Relaxed structures: Fm-3m Al(111) on Fd-3m C(111)

7 cells of Al(111) on 9 of C(111), with [12-3] along [10-1]; the film is strained by +1.5% and +1.5% in the plane and −0.9% along its normal. The learned potential PET-MAD placed the film on the substrate, for up to three pairs of terminations. DFT then relaxed up to 6 Å on each side of the interface, with the rest of the substrate held and the rest of the film rigid, and the same atoms of each slab alone.

The interface (Al42C126H9), relaxed in r2SCAN+rVV10:
177
Lattice="7.5494 0 0 -3.7747 6.5379 0 0 0 40.32" pbc="T T F"
H 1.26 0.726 6.576
H 3.776 0.726 6.576
H 6.293 0.726 6.576
H 0.002 2.905 6.576
H 2.518 2.905 6.576
H 5.035 2.905 6.576
H -1.257 5.085 6.576
H 1.26 5.085 6.576
H 3.776 5.085 6.576
C 1.259 0.726 7.676
C 3.775 0.726 7.676
C 6.292 0.726 7.676
C 0 2.905 7.676
C 2.517 2.905 7.676
C 5.033 2.905 7.676
C -1.258 5.085 7.676
C 1.259 5.085 7.676
C 3.775 5.085 7.676
C 0.001 1.452 8.16
C 2.517 1.452 8.16
C 5.034 1.452 8.16
C -1.258 3.631 8.16
C 1.259 3.631 8.16
C 3.775 3.631 8.16
C -2.516 5.811 8.16
C 0.001 5.811 8.16
C 2.517 5.811 8.16
C 0 1.452 9.702
C 2.517 1.452 9.702
C 5.033 1.452 9.702
C -1.258 3.632 9.702
C 1.258 3.632 9.702
C 3.775 3.632 9.702
C -2.516 5.811 9.702
C 0 5.811 9.702
C 2.517 5.811 9.702
C 0 0 10.214
C 2.517 0 10.214
C 5.033 0 10.214
C -1.258 2.179 10.214
C 1.259 2.179 10.214
C 3.775 2.179 10.214
C -2.516 4.358 10.214
C 0 4.358 10.214
C 2.517 4.358 10.214
C 0 0 11.752
C 2.517 0 11.752
C 5.033 0 11.752
C -1.258 2.179 11.752
C 1.258 2.179 11.752
C 3.775 2.179 11.752
C -2.517 4.359 11.752
C 0 4.359 11.752
C 2.516 4.359 11.752
C 1.258 0.726 12.266
C 3.775 0.726 12.266
C 6.291 0.726 12.266
C 0 2.906 12.266
C 2.516 2.906 12.266
C 5.033 2.906 12.266
C -1.258 5.085 12.266
C 1.258 5.085 12.266
C 3.775 5.085 12.266
C 1.258 0.726 13.807
C 3.775 0.726 13.807
C 6.291 0.726 13.807
C 0 2.906 13.807
C 2.516 2.906 13.807
C 5.033 2.906 13.807
C -1.258 5.085 13.807
C 1.258 5.085 13.807
C 3.775 5.085 13.807
C 0 1.453 14.32
C 2.517 1.453 14.32
C 5.033 1.453 14.32
C -1.258 3.632 14.32
C 1.258 3.632 14.32
C 3.775 3.632 14.32
C -2.517 5.811 14.32
C 0 5.811 14.32
C 2.517 5.811 14.32
C 0 1.453 15.861
C 2.517 1.453 15.861
C 5.033 1.453 15.861
C -1.258 3.632 15.861
C 1.258 3.632 15.861
C 3.775 3.632 15.861
C -2.517 5.811 15.861
C 0 5.811 15.861
C 2.517 5.811 15.861
C 0 0 16.375
C 2.517 0 16.375
C 5.033 0 16.375
C -1.258 2.179 16.375
C 1.258 2.179 16.375
C 3.775 2.179 16.375
C -2.517 4.359 16.375
C 0 4.359 16.375
C 2.516 4.359 16.375
C 0 0.001 17.919
C 2.517 0.002 17.923
C 5.031 0.003 17.919
C -1.258 2.18 17.919
C 1.258 2.177 17.918
C 3.773 2.183 17.92
C -2.514 4.363 17.919
C 0.002 4.359 17.92
C 2.517 4.359 17.915
C 1.257 0.724 18.433
C 3.773 0.733 18.432
C 6.288 0.727 18.425
C 0.003 2.903 18.424
C 2.512 2.907 18.424
C 5.034 2.912 18.423
C -1.253 5.087 18.432
C 1.26 5.088 18.423
C 3.775 5.085 18.423
C 1.253 0.714 20.004
C 3.768 0.74 20.002
C 6.282 0.731 19.988
C 0.004 2.896 19.987
C 2.508 2.903 19.984
C 5.039 2.915 19.987
C -1.242 5.087 20.003
C 1.258 5.099 19.983
C 3.785 5.081 19.982
C -0.003 1.442 20.483
C 2.5 1.459 20.479
C 5.026 1.463 20.481
C -1.246 3.635 20.48
C 1.26 3.649 20.473
C 3.761 3.629 20.475
C -2.51 5.793 20.48
C 0.013 5.828 20.483
C 2.529 5.805 20.472
Al 6.804 0.603 22.311
Al 4.666 2.511 22.314
Al -0.153 3.407 22.309
Al 2.52 4.358 22.253
Al 2.064 1.529 22.511
Al -2.361 5.383 22.512
Al 0.288 6.156 22.514
Al 6.286 2.177 24.575
Al 1.458 3.111 24.608
Al 4.118 4.063 24.605
Al 1.963 5.893 24.607
Al 0.867 0.336 24.671
Al 3.634 1.256 24.669
Al -0.732 4.935 24.666
Al 5.21 0.929 26.929
Al 0.357 1.863 26.929
Al 3.053 2.797 26.929
Al -1.8 3.731 26.929
Al 0.896 4.665 26.929
Al 3.593 5.599 26.929
Al -1.261 6.533 26.929
Al 6.828 0.618 29.204
Al 1.975 1.552 29.204
Al 4.671 2.486 29.204
Al -0.182 3.42 29.204
Al 2.514 4.354 29.204
Al -2.339 5.288 29.204
Al 0.357 6.222 29.204
Al 0.9 0.303 31.475
Al 3.596 1.237 31.475
Al 6.292 2.171 31.475
Al 1.439 3.105 31.475
Al 4.135 4.039 31.475
Al -0.718 4.973 31.475
Al 1.979 5.907 31.475
Al 5.212 0.919 33.774
Al 0.359 1.853 33.774
Al 3.055 2.787 33.774
Al -1.798 3.721 33.774
Al 0.898 4.655 33.774
Al 3.595 5.589 33.774
Al -1.258 6.523 33.774

The slab of Fd-3m C(111) alone (C126H9), relaxed in r2SCAN+rVV10:
135
Lattice="7.5494 0 0 -3.7747 6.5379 0 0 0 28" pbc="T T F"
H 1.26 0.726 7.021
H 3.776 0.726 7.021
H 6.293 0.726 7.021
H 0.002 2.905 7.021
H 2.518 2.905 7.021
H 5.035 2.905 7.021
H -1.257 5.085 7.021
H 1.26 5.085 7.021
H 3.776 5.085 7.021
C 1.259 0.726 8.121
C 3.775 0.726 8.121
C 6.292 0.726 8.121
C 0 2.905 8.121
C 2.517 2.905 8.121
C 5.033 2.905 8.121
C -1.258 5.085 8.121
C 1.259 5.085 8.121
C 3.775 5.085 8.121
C 0.001 1.452 8.605
C 2.517 1.452 8.605
C 5.034 1.452 8.605
C -1.258 3.631 8.605
C 1.259 3.631 8.605
C 3.775 3.631 8.605
C -2.516 5.811 8.605
C 0.001 5.811 8.605
C 2.517 5.811 8.605
C 0 1.452 10.148
C 2.517 1.452 10.148
C 5.033 1.452 10.148
C -1.258 3.632 10.148
C 1.258 3.632 10.148
C 3.775 3.632 10.148
C -2.516 5.811 10.148
C 0 5.811 10.148
C 2.517 5.811 10.148
C 0 0 10.66
C 2.517 0 10.66
C 5.033 0 10.66
C -1.258 2.179 10.66
C 1.259 2.179 10.66
C 3.775 2.179 10.66
C -2.516 4.358 10.66
C 0 4.358 10.66
C 2.517 4.358 10.66
C 0 0 12.197
C 2.517 0 12.197
C 5.033 0 12.197
C -1.258 2.179 12.197
C 1.258 2.179 12.197
C 3.775 2.179 12.197
C -2.517 4.359 12.197
C 0 4.359 12.197
C 2.516 4.359 12.197
C 1.258 0.726 12.711
C 3.775 0.726 12.711
C 6.291 0.726 12.711
C 0 2.906 12.711
C 2.516 2.906 12.711
C 5.033 2.906 12.711
C -1.258 5.085 12.711
C 1.258 5.085 12.711
C 3.775 5.085 12.711
C 1.258 0.726 14.252
C 3.775 0.726 14.252
C 6.291 0.726 14.252
C 0 2.906 14.252
C 2.516 2.906 14.252
C 5.033 2.906 14.252
C -1.258 5.085 14.252
C 1.258 5.085 14.252
C 3.775 5.085 14.252
C 0 1.453 14.766
C 2.517 1.453 14.766
C 5.033 1.453 14.766
C -1.258 3.632 14.766
C 1.258 3.632 14.766
C 3.775 3.632 14.766
C -2.517 5.811 14.766
C 0 5.811 14.766
C 2.517 5.811 14.766
C 0 1.453 16.307
C 2.517 1.453 16.307
C 5.033 1.453 16.307
C -1.258 3.632 16.307
C 1.258 3.632 16.307
C 3.775 3.632 16.307
C -2.517 5.811 16.307
C 0 5.811 16.307
C 2.517 5.811 16.307
C 0 0 16.821
C 2.517 0 16.821
C 5.033 0 16.821
C -1.258 2.179 16.821
C 1.258 2.179 16.821
C 3.775 2.179 16.821
C -2.517 4.359 16.821
C 0 4.359 16.821
C 2.516 4.359 16.821
C 0 0.001 18.377
C 5.034 0 18.378
C 1.256 2.18 18.376
C 3.776 2.18 18.377
C 6.291 2.178 18.378
C -0.002 4.359 18.378
C 2.516 4.357 18.378
C 5.029 4.358 18.377
C -1.256 6.535 18.379
C 1.259 0.727 18.857
C 3.776 0.728 18.859
C 6.291 0.725 18.862
C -0.001 2.906 18.861
C 2.516 2.904 18.859
C 5.034 2.906 18.86
C -1.262 5.082 18.861
C 1.258 5.085 18.86
C 3.773 5.087 18.86
C 1.26 0.727 20.546
C 3.776 0.726 20.546
C 6.292 0.726 20.549
C 0.001 2.906 20.548
C 2.517 2.905 20.546
C 5.033 2.907 20.547
C -1.259 5.086 20.547
C 1.258 5.085 20.547
C 3.776 5.085 20.547
C 0.001 1.453 20.814
C 2.518 1.453 20.814
C 5.034 1.454 20.812
C -1.257 3.633 20.813
C 1.26 3.632 20.813
C 3.774 3.632 20.814
C -2.516 5.813 20.814
C 0 5.811 20.813
C 2.517 5.81 20.813

The strained slab of Fm-3m Al(111) alone (Al42), relaxed in r2SCAN+rVV10:
42
Lattice="7.5494 0 0 -3.7747 6.5379 0 0 0 25.6" pbc="T T F"
Al 6.86 0.616 7.044
Al 2.007 1.55 7.044
Al 4.703 2.484 7.044
Al -0.15 3.418 7.044
Al 2.546 4.352 7.044
Al -2.307 5.286 7.044
Al 0.389 6.22 7.044
Al 0.908 0.306 9.361
Al 3.604 1.24 9.361
Al -1.249 2.174 9.361
Al 1.447 3.108 9.361
Al 4.143 4.042 9.361
Al -0.71 4.976 9.361
Al 1.986 5.91 9.361
Al 2.521 0.002 11.663
Al 5.217 0.936 11.663
Al 0.364 1.87 11.663
Al 3.06 2.804 11.663
Al -1.793 3.738 11.663
Al 0.903 4.672 11.663
Al 3.599 5.606 11.663
Al 6.835 0.624 13.938
Al 1.981 1.558 13.938
Al 4.678 2.492 13.938
Al -0.176 3.426 13.938
Al 2.521 4.36 13.938
Al -2.333 5.294 13.938
Al 0.364 6.228 13.938
Al 0.907 0.309 16.209
Al 3.603 1.243 16.209
Al -1.25 2.177 16.209
Al 1.446 3.111 16.209
Al 4.142 4.045 16.209
Al -0.711 4.979 16.209
Al 1.985 5.913 16.209
Al 5.219 0.925 18.508
Al 0.366 1.859 18.508
Al 3.062 2.793 18.508
Al -1.791 3.727 18.508
Al 0.905 4.661 18.508
Al 3.601 5.595 18.508
Al -1.252 6.529 18.508
